Relaxed structures: Pbcn FeAl3Si2(001) on Fm-3m Cu(110)

3 cells of FeAl3Si2(001) on 12 of Cu(110), with [110] along [1-12]; the film is strained by +2.8% and −3.1% in the plane and +0.4% along its normal. The learned potential PET-MAD placed the film on the substrate, for up to three pairs of terminations. DFT then relaxed up to 6 Å on each side of the interface, with the rest of the substrate held and the rest of the film rigid, and the same atoms of each slab alone.

The strained slab of Pbcn FeAl3Si2(001) alone (54 Al, 18 Fe and 36 Si atoms), relaxed in r2SCAN+rVV10:
108
Lattice="-5.0479 7.1388 0 -12.6197 -3.5694 0 0 0 28" pbc="T T F"
Al -2.138 1.339 6.947
Al -8.028 2.527 6.947
Al -13.917 3.719 6.947
Al -7.507 -0.129 8.213
Al -13.396 1.06 8.213
Al -6.665 5.819 8.213
Al -4.523 0.49 8.259
Al -10.413 1.68 8.259
Al -16.302 2.869 8.259
Si -9.689 -1.461 8.437
Si -2.959 3.298 8.437
Si -8.848 4.487 8.437
Si -12.668 -2.108 8.499
Si -5.938 2.651 8.5
Si -11.827 3.841 8.499
Fe -5.639 -1.433 9.316
Fe -11.528 -0.243 9.316
Fe -2.263 0.943 9.343
Fe -8.152 2.133 9.344
Fe -14.041 3.322 9.344
Fe -4.798 4.516 9.316
Si -3.484 -0.853 10.179
Si -9.373 0.337 10.179
Si -6.305 0.756 10.228
Si -15.262 1.526 10.179
Si -12.194 1.945 10.228
Si -5.463 6.705 10.228
Al -7.853 -1.824 10.334
Al -13.742 -0.635 10.334
Al -7.012 4.125 10.335
Al -10.895 -2.551 10.397
Al -4.164 2.208 10.397
Al -10.054 3.398 10.397
Al -5.552 -1.45 11.65
Al -11.441 -0.26 11.65
Al -2.164 0.939 11.662
Al -8.053 2.128 11.662
Al -13.942 3.318 11.662
Al -4.711 4.5 11.65
Al -9.114 0.076 12.94
Al -6.038 0.844 12.905
Al -15.003 1.266 12.94
Al -11.927 2.034 12.905
Al -8.273 6.025 12.94
Al -5.196 6.793 12.905
Si -10.675 -2.455 13.084
Si -7.601 -2.049 13.13
Si -13.491 -0.859 13.13
Si -3.944 2.305 13.084
Si -9.834 3.494 13.084
Si -6.76 3.9 13.13
Fe -5.46 -1.481 14.001
Fe -11.35 -0.291 14.001
Fe -2.097 0.894 14.001
Fe -7.986 2.084 14.001
Fe -13.875 3.274 14.001
Fe -4.619 4.468 14.001
Si -7.307 -0.078 14.921
Si -4.239 0.336 14.868
Si -13.196 1.112 14.921
Si -10.129 1.526 14.868
Si -16.018 2.715 14.868
Si -6.465 5.871 14.921
Al -12.484 -2.302 15.065
Al -9.399 -1.538 15.095
Al -5.754 2.457 15.065
Al -2.669 3.221 15.095
Al -11.643 3.647 15.065
Al -8.558 4.411 15.095
Al -2.171 0.915 16.334
Al -8.06 2.105 16.334
Al -13.95 3.294 16.334
Al -5.538 -1.458 16.363
Al -11.428 -0.269 16.363
Al -4.697 4.491 16.363
Al -7.568 -0.165 17.619
Al -4.496 0.616 17.633
Al -13.457 1.025 17.619
Al -10.385 1.806 17.633
Al -16.274 2.995 17.633
Al -6.726 5.784 17.619
Si -9.667 -1.657 17.778
Si -2.937 3.103 17.778
Si -8.826 4.292 17.778
Si -12.754 -2.056 17.866
Si -6.024 2.703 17.866
Si -11.913 3.893 17.866
Fe -2.292 0.961 18.626
Fe -8.181 2.151 18.626
Fe -14.07 3.34 18.626
Fe -5.644 -1.406 18.691
Fe -11.533 -0.216 18.691
Fe -4.803 4.543 18.691
Si -3.53 -0.928 19.476
Si -9.419 0.262 19.476
Si -15.308 1.451 19.476
Si -6.247 0.735 19.593
Si -12.137 1.924 19.593
Si -5.406 6.684 19.593
Al -10.932 -2.425 19.823
Al -7.834 -1.829 19.779
Al -13.723 -0.639 19.779
Al -4.202 2.334 19.823
Al -10.091 3.524 19.823
Al -6.992 4.12 19.779
Al -2.201 0.649 21.044
Al -8.091 1.839 21.044
Al -13.98 3.029 21.044
